Relaxed structures from a DFT study of Mo on W's site at the 1/2⟨111⟩ edge dislocation in W (Im-3m)

They can include metastable forms and reference structures, such as a clean host or a free molecule. Learned potentials proposed many of the starting structures, and made any amorphous part.

The defect in the dipole's cell (MoW608), relaxed in PBEsol with the first 427 atoms held:
609
Lattice="39.8148 0 0 0.4843 31.2347 -2.5757 0 0 7.7272" pbc="T T T"
W 19.298 15.622 -1.289
W 0.711 15.689 -1.291
W 3.355 15.82 -1.294
W 16.659 15.759 -1.286
W 6.01 15.929 -1.294
W 14.012 15.882 -1.284
W 8.679 15.984 -1.291
W 11.351 15.967 -1.287
W 3.272 20.339 -1.292
W 16.762 20.297 -1.286
W 5.967 20.417 -1.292
W 11.377 20.444 -1.288
W 14.076 20.389 -1.286
W 8.672 20.455 -1.29
W 3.152 24.807 -1.289
W 16.925 24.777 -1.291
W 5.909 24.88 -1.291
W 8.663 24.918 -1.29
W 11.415 24.911 -1.289
W 14.168 24.861 -1.289
W 19.92 29.047 -1.291
W 40.011 29.091 -1.287
W 3.028 29.21 -1.289
W 17.08 29.177 -1.29
W 5.849 29.31 -1.29
W 14.257 29.289 -1.29
W 8.653 29.368 -1.291
W 11.45 29.361 -1.29
W 5.374 9.097 -0.057
W 7.901 9.272 -0.063
W 0.574 0.068 -0.001
W 17.627 0.074 -0.002
W 3.426 0.197 -0.001
W 14.772 0.211 -0.003
W 6.273 0.311 -0.003
W 11.928 0.324 0
W 9.102 0.365 -0.002
W 26.237 4.12 -0.001
W 29.012 4.095 0
W 31.789 4.123 0.001
W 23.455 4.192 0
W 34.573 4.195 0
W 20.657 4.295 0.002
W 37.372 4.295 -0.003
W 0.37 4.408 -0.006
W 17.84 4.415 0.005
W 3.21 4.536 -0.01
W 14.991 4.553 0.006
W 6.105 4.687 -0.01
W 12.079 4.715 -0.001
W 9.093 4.819 0
W 23.569 8.638 -0.002
W 26.292 8.576 -0.002
W 29.019 8.553 -0.001
W 31.748 8.574 0.001
W 34.474 8.634 0.002
W 20.855 8.729 0.001
W 37.193 8.722 -0.002
W 18.154 8.838 0.008
W 39.901 8.827 -0.008
W 2.76 8.949 -0.023
W 15.489 8.968 0.026
W 10.375 9.293 0.041
W 37.052 13.234 0.002
W 21.007 13.252 -0.003
W 18.364 13.384 -0.001
W 39.701 13.363 0
W 2.523 13.502 -0.004
W 15.731 13.528 0.002
W 5.157 13.643 -0.005
W 7.801 13.742 -0.004
W 13.098 13.666 0.002
W 10.452 13.753 0
W 18.472 17.949 0.001
W 2.43 18.047 -0.005
W 5.097 18.148 -0.005
W 15.82 18.071 0.002
W 7.779 18.21 -0.003
W 10.468 18.217 0
W 13.151 18.166 0.002
W 18.644 22.481 -0.005
W 2.308 22.552 -0.002
W 5.031 22.632 -0.004
W 15.933 22.578 -0.001
W 7.758 22.681 -0.003
W 10.486 22.687 -0.001
W 13.212 22.651 0
W 18.875 26.91 -0.005
W 2.158 26.983 0
W 16.072 27.02 -0.002
W 4.952 27.076 -0.002
W 7.733 27.134 -0.003
W 10.508 27.145 -0.002
W 13.285 27.104 -0.001
W 21.919 31.124 0
W 36.119 31.087 -0.002
W 38.972 31.217 -0.001
W 12.895 9.13 0.063
W 7.845 6.914 1.249
W 25.276 1.925 1.288
W 28.078 1.872 1.288
W 30.875 1.887 1.288
W 22.458 2.027 1.288
W 33.685 1.962 1.288
W 36.509 2.071 1.286
W 19.623 2.152 1.289
W 39.346 2.193 1.285
W 2.385 2.325 1.284
W 16.77 2.29 1.288
W 13.895 2.44 1.286
W 5.261 2.468 1.286
W 8.141 2.579 1.282
W 11.014 2.568 1.288
W 28.098 6.325 1.287
W 30.85 6.332 1.288
W 22.591 6.436 1.289
W 25.346 6.362 1.287
W 33.605 6.383 1.288
W 19.829 6.534 1.292
W 36.365 6.465 1.286
W 17.058 6.646 1.3
W 39.13 6.564 1.281
W 2.091 6.674 1.271
W 4.908 6.789 1.259
W 14.248 6.765 1.31
W 11.331 6.902 1.325
W 25.418 10.831 1.284
W 28.12 10.79 1.286
W 30.826 10.796 1.288
W 33.528 10.847 1.29
W 22.728 10.913 1.284
W 36.219 10.936 1.29
W 20.054 11.022 1.287
W 38.894 11.047 1.287
W 17.401 11.149 1.293
W 1.731 11.175 1.279
W 4.355 11.326 1.27
W 14.775 11.3 1.302
W 6.958 11.479 1.267
W 9.565 11.543 1.288
W 12.173 11.461 1.306
W 20.178 15.576 1.285
W 1.592 15.734 1.284
W 17.539 15.714 1.289
W 14.896 15.844 1.292
W 4.239 15.86 1.281
W 12.24 15.945 1.29
W 6.899 15.955 1.283
W 9.57 15.986 1.287
W 1.483 20.271 1.284
W 17.653 20.261 1.288
W 4.169 20.369 1.283
W 6.868 20.435 1.285
W 12.278 20.431 1.289
W 14.973 20.361 1.29
W 9.574 20.457 1.287
W 1.309 24.746 1.289
W 17.845 24.745 1.283
W 4.072 24.835 1.286
W 15.086 24.836 1.286
W 6.828 24.898 1.285
W 9.58 24.921 1.286
W 12.332 24.899 1.287
W 20.871 29.001 1.285
W 1.141 29.131 1.288
W 18.025 29.135 1.285
W 3.97 29.246 1.286
W 6.786 29.336 1.285
W 12.383 29.343 1.285
W 15.196 29.255 1.286
W 9.586 29.374 1.285
W 3.644 8.994 2.544
W 6.228 9.16 2.504
W 8.746 9.3 2.54
W 18.579 0.028 2.575
W 1.525 0.112 2.575
W 4.377 0.238 2.574
W 15.724 0.166 2.573
W 7.218 0.338 2.571
W 12.874 0.291 2.574
W 10.042 0.362 2.574
W 27.163 4.106 2.575
W 29.937 4.099 2.576
W 32.716 4.143 2.576
W 24.384 4.164 2.575
W 35.505 4.226 2.575
W 21.591 4.258 2.577
W 38.308 4.331 2.572
W 1.313 4.449 2.568
W 18.781 4.373 2.579
W 15.946 4.505 2.583
W 4.167 4.583 2.566
W 7.089 4.737 2.574
W 13.058 4.661 2.581
W 10.076 4.81 2.566
W 24.476 8.614 2.573
W 27.2 8.563 2.574
W 29.928 8.555 2.576
W 32.656 8.59 2.577
W 21.758 8.696 2.575
W 35.381 8.661 2.577
W 19.052 8.8 2.581
W 38.098 8.755 2.572
W 0.982 8.865 2.564
W 16.375 8.921 2.593
W 13.754 9.07 2.625
W 11.222 9.255 2.642
W 21.891 13.211 2.572
W 19.244 13.339 2.574
W 37.936 13.276 2.577
W 0.766 13.408 2.574
W 16.608 13.479 2.577
W 3.401 13.55 2.571
W 13.976 13.623 2.578
W 6.037 13.683 2.571
W 11.336 13.732 2.577
W 8.685 13.758 2.573
W 19.353 17.905 2.576
W 0.66 17.966 2.572
W 16.705 18.033 2.577
W 3.317 18.084 2.57
W 14.043 18.138 2.578
W 5.99 18.174 2.571
W 8.675 18.219 2.573
W 11.364 18.205 2.576
W 16.838 22.548 2.574
W 3.215 22.581 2.572
W 14.12 22.63 2.576
W 5.939 22.653 2.572
W 8.667 22.688 2.573
W 11.395 22.68 2.575
W 19.814 26.871 2.57
W 40.102 26.911 2.577
W 3.09 27.016 2.574
W 17.005 26.986 2.572
W 5.88 27.1 2.573
W 8.658 27.144 2.573
W 11.433 27.137 2.574
W 14.212 27.08 2.574
W 22.871 31.078 2.576
W 37.07 31.13 2.574
W 20.015 31.216 2.575
W 3.022 6.712 3.841
W 5.87 6.835 3.829
W 5.223 11.382 3.842
W 7.826 11.514 3.846
W 26.212 1.9 3.864
W 29.01 1.869 3.864
W 31.81 1.906 3.864
W 23.399 1.989 3.863
W 34.625 1.996 3.863
W 20.57 2.109 3.864
W 37.454 2.111 3.861
W 0.48 2.236 3.86
W 17.724 2.243 3.864
W 3.342 2.372 3.86
W 14.856 2.39 3.862
W 6.223 2.512 3.862
W 11.973 2.532 3.86
W 9.099 2.584 3.859
W 26.263 6.345 3.862
W 29.015 6.322 3.863
W 31.768 6.345 3.864
W 23.51 6.408 3.863
W 34.524 6.407 3.863
W 20.75 6.499 3.866
W 37.286 6.497 3.86
W 0.238 6.599 3.854
W 17.984 6.607 3.872
W 15.193 6.724 3.884
W 8.96 6.919 3.85
W 12.319 6.864 3.899
W 26.318 10.813 3.861
W 29.022 10.786 3.862
W 31.728 10.808 3.864
W 23.624 10.882 3.859
W 34.427 10.874 3.866
W 20.943 10.983 3.861
W 37.113 10.971 3.865
W 18.283 11.105 3.866
W 39.78 11.088 3.86
W 2.609 11.222 3.852
W 15.648 11.246 3.874
W 13.041 11.413 3.883
W 10.437 11.53 3.874
W 39.646 15.643 3.862
W 18.419 15.668 3.863
W 2.473 15.778 3.858
W 15.778 15.802 3.867
W 5.124 15.897 3.857
W 13.127 15.916 3.867
W 7.788 15.974 3.86
W 10.46 15.981 3.864
W 18.542 20.222 3.863
W 2.377 20.306 3.859
W 15.868 20.331 3.865
W 5.068 20.395 3.859
W 7.77 20.447 3.861
W 13.178 20.412 3.865
W 10.476 20.453 3.863
W 18.767 24.71 3.857
W 2.231 24.778 3.863
W 16.005 24.808 3.861
W 4.99 24.859 3.861
W 7.746 24.911 3.861
W 10.498 24.919 3.862
W 13.25 24.882 3.862
W 39.063 29.049 3.864
W 18.971 29.092 3.86
W 2.086 29.171 3.863
W 16.137 29.217 3.861
W 4.91 29.28 3.861
W 13.319 29.319 3.861
W 7.72 29.356 3.861
W 10.518 29.371 3.861
W 16.676 0.12 5.149
W 5.325 0.277 5.149
W 13.822 0.253 5.149
W 8.161 0.356 5.148
W 36.438 4.259 5.149
W 39.246 4.369 5.146
W 2.259 4.491 5.142
W 5.133 4.634 5.141
W 11.078 4.768 5.137
W 25.384 8.593 5.149
W 39.001 8.79 5.146
W 1.873 8.905 5.135
W 4.513 9.043 5.108
W 7.064 9.223 5.073
W 22.777 13.173 5.147
W 20.125 13.295 5.148
W 1.645 13.455 5.149
W 4.278 13.598 5.146
W 6.918 13.717 5.147
W 1.544 18.008 5.147
W 4.206 18.118 5.146
W 6.884 18.195 5.147
W 17.742 22.515 5.148
W 4.122 22.608 5.147
W 6.848 22.669 5.148
W 17.939 26.949 5.147
W 6.806 27.119 5.148
W 9.583 27.148 5.149
W 15.141 27.052 5.149
W 39.438 0.025 5.15
W 2.475 0.155 5.151
W 10.984 0.347 5.151
W 25.311 4.14 5.151
W 28.088 4.098 5.151
W 30.863 4.108 5.152
W 22.524 4.224 5.152
W 33.644 4.167 5.151
W 19.72 4.334 5.154
W 16.896 4.459 5.158
W 14.028 4.606 5.156
W 8.095 4.783 5.159
W 28.11 8.556 5.15
W 30.838 8.562 5.152
W 33.565 8.611 5.153
W 22.663 8.666 5.15
W 36.287 8.69 5.151
W 19.952 8.763 5.154
W 17.263 8.878 5.163
W 14.616 9.017 5.187
W 12.057 9.2 5.225
W 9.556 9.3 5.156
W 38.819 13.319 5.152
W 17.486 13.431 5.151
W 14.854 13.577 5.154
W 12.218 13.703 5.154
W 9.568 13.762 5.15
W 17.589 17.992 5.153
W 14.932 18.106 5.154
W 9.572 18.221 5.15
W 12.259 18.189 5.153
W 1.403 22.52 5.151
W 15.027 22.606 5.151
W 9.577 22.69 5.15
W 12.304 22.668 5.151
W 1.223 26.947 5.152
W 4.022 27.047 5.15
W 12.358 27.123 5.15
W 20.968 31.17 5.151
W 38.021 31.173 5.15
W 27.145 1.883 6.44
W 29.943 1.875 6.44
W 32.746 1.932 6.439
W 24.338 1.955 6.439
W 35.567 2.032 6.438
W 21.515 2.067 6.44
W 18.675 2.197 6.44
W 38.399 2.151 6.436
W 1.431 2.28 6.436
W 15.814 2.339 6.439
W 4.301 2.42 6.437
W 12.933 2.49 6.436
W 7.182 2.55 6.436
W 10.057 2.582 6.439
W 27.181 6.332 6.438
W 29.933 6.325 6.439
W 24.428 6.383 6.439
W 32.686 6.362 6.44
W 35.444 6.435 6.438
W 21.671 6.467 6.441
W 38.208 6.53 6.435
W 1.163 6.636 6.426
W 18.907 6.569 6.446
W 3.961 6.749 6.413
W 6.849 6.882 6.393
W 27.219 10.799 6.437
W 29.924 10.788 6.439
W 32.629 10.825 6.441
W 21.835 10.947 6.436
W 24.52 10.855 6.435
W 35.324 10.903 6.442
W 38.005 11.008 6.439
W 0.849 11.131 6.433
W 19.167 11.063 6.44
W 16.523 11.196 6.447
W 3.483 11.273 6.424
W 6.089 11.435 6.417
W 8.694 11.537 6.429
W 16.128 6.685 6.456
W 13.293 6.811 6.466
W 10.273 6.922 6.451
W 13.906 11.357 6.457
W 11.304 11.501 6.455
W 27.291 19.741 -1.305
W 29.901 19.706 -1.28
W 32.504 19.809 -1.268
W 24.69 19.886 -1.307
W 22.074 20.048 -1.297
W 35.111 19.97 -1.275
W 37.745 20.111 -1.284
W 0.591 20.234 -1.29
W 19.429 20.181 -1.29
W 28.33 24.321 -1.298
W 25.304 24.431 -1.315
W 34.634 24.493 -1.264
W 22.468 24.558 -1.306
W 37.432 24.605 -1.277
W 0.388 24.712 -1.285
W 19.689 24.674 -1.296
W 28.54 28.659 -1.289
W 31.413 28.693 -1.286
W 25.663 28.753 -1.286
W 34.295 28.822 -1.287
W 22.782 28.904 -1.289
W 37.164 28.962 -1.286
W 31.749 24.36 -1.246
W 26.539 22.042 -0.073
W 29.024 13.022 -0.001
W 31.712 13.048 0.002
W 23.664 13.137 -0.004
W 26.337 13.055 -0.004
W 34.39 13.125 0.003
W 26.377 17.538 -0.004
W 29.027 17.481 -0.001
W 31.677 17.527 0.003
W 34.316 17.646 0.003
W 23.742 17.667 -0.004
W 21.111 17.813 -0.001
W 36.95 17.788 0.001
W 39.592 17.923 -0.003
W 29.038 21.942 -0.005
W 23.981 22.226 -0.037
W 34.079 22.2 0.04
W 36.721 22.337 0.015
W 21.334 22.366 -0.013
W 39.409 22.451 0.004
W 27.52 26.474 0.013
W 30.503 26.458 -0.008
W 24.569 26.636 -0.006
W 33.464 26.608 0.009
W 21.701 26.784 -0.008
W 36.337 26.751 0.008
W 39.164 26.873 0.003
W 27.611 30.896 -0.001
W 30.435 30.886 0.002
W 24.773 30.99 0
W 33.27 30.965 0.001
W 31.529 22.021 0.073
W 25.469 15.327 1.282
W 28.135 15.262 1.285
W 30.807 15.27 1.289
W 33.472 15.346 1.292
W 22.818 15.442 1.283
W 36.123 15.465 1.291
W 38.765 15.599 1.287
W 28.157 19.71 1.276
W 30.766 19.732 1.303
W 25.555 19.83 1.268
W 33.369 19.863 1.308
W 22.949 19.998 1.276
W 35.984 20.021 1.298
W 20.313 20.139 1.284
W 38.629 20.154 1.289
W 29.646 24.318 1.297
W 26.279 24.379 1.251
W 32.724 24.406 1.323
W 23.405 24.518 1.267
W 35.572 24.53 1.308
W 20.612 24.637 1.277
W 38.357 24.642 1.296
W 26.624 28.71 1.29
W 29.498 28.657 1.292
W 32.373 28.73 1.288
W 23.74 28.853 1.287
W 35.254 28.87 1.289
W 38.115 29.006 1.289
W 27.39 21.987 2.51
W 24.851 22.174 2.526
W 27.232 13.038 2.573
W 29.921 13.024 2.576
W 24.553 13.105 2.571
W 32.606 13.069 2.578
W 35.279 13.158 2.578
W 27.26 17.51 2.573
W 29.911 17.486 2.576
W 24.62 17.62 2.572
W 32.558 17.561 2.578
W 35.194 17.693 2.578
W 21.988 17.765 2.573
W 37.829 17.834 2.575
Mo 29.844 21.936 2.608
W 32.348 22.086 2.644
W 34.943 22.25 2.605
W 22.224 22.322 2.557
W 19.545 22.444 2.569
W 37.61 22.377 2.586
W 0.497 22.486 2.577
W 28.523 26.429 2.583
W 31.507 26.505 2.578
W 25.539 26.58 2.569
W 22.651 26.738 2.567
W 34.428 26.659 2.584
W 37.282 26.793 2.582
W 28.553 30.88 2.576
W 31.378 30.904 2.579
W 25.721 30.952 2.576
W 34.219 31.004 2.575
W 26.425 19.782 3.843
W 23.822 19.944 3.848
W 27.268 24.338 3.825
W 24.349 24.478 3.84
W 21.539 24.598 3.849
W 26.356 15.298 3.859
W 29.026 15.257 3.862
W 31.697 15.288 3.866
W 23.7 15.4 3.858
W 34.357 15.383 3.868
W 21.057 15.53 3.86
W 37.004 15.509 3.866
W 29.031 19.702 3.861
W 31.637 19.764 3.882
W 34.238 19.918 3.879
W 21.195 20.095 3.857
W 36.863 20.068 3.87
W 39.516 20.195 3.863
W 30.753 24.327 3.903
W 33.687 24.454 3.89
W 36.504 24.568 3.879
W 39.28 24.677 3.868
W 27.582 28.674 3.862
W 30.455 28.664 3.868
W 24.701 28.802 3.864
W 33.335 28.775 3.864
W 36.21 28.917 3.865
W 21.825 28.953 3.862
W 28.128 13.026 5.15
W 25.445 13.078 5.147
W 28.143 17.49 5.149
W 25.498 17.577 5.147
W 22.865 17.716 5.147
W 38.71 17.879 5.15
W 28.217 21.948 5.112
W 25.7 22.112 5.088
W 23.107 22.276 5.124
W 20.442 22.405 5.142
W 23.606 26.689 5.144
W 20.756 26.828 5.145
W 30.817 13.033 5.153
W 33.499 13.094 5.154
W 36.166 13.195 5.154
W 30.794 17.501 5.153
W 33.438 17.6 5.154
W 36.072 17.741 5.153
W 20.232 17.86 5.151
W 30.69 21.97 5.212
W 33.217 22.146 5.203
W 35.832 22.294 5.171
W 38.509 22.415 5.158
W 29.505 26.424 5.151
W 26.519 26.526 5.151
W 32.491 26.556 5.161
W 35.386 26.707 5.16
W 38.225 26.834 5.156
W 26.667 30.919 5.15
W 29.493 30.877 5.152
W 32.323 30.931 5.153
W 23.823 31.032 5.152
W 35.169 31.045 5.15
W 27.245 15.276 6.436
W 29.917 15.258 6.44
W 32.585 15.315 6.443
W 24.583 15.361 6.434
W 35.24 15.423 6.443
W 21.937 15.485 6.435
W 37.885 15.554 6.44
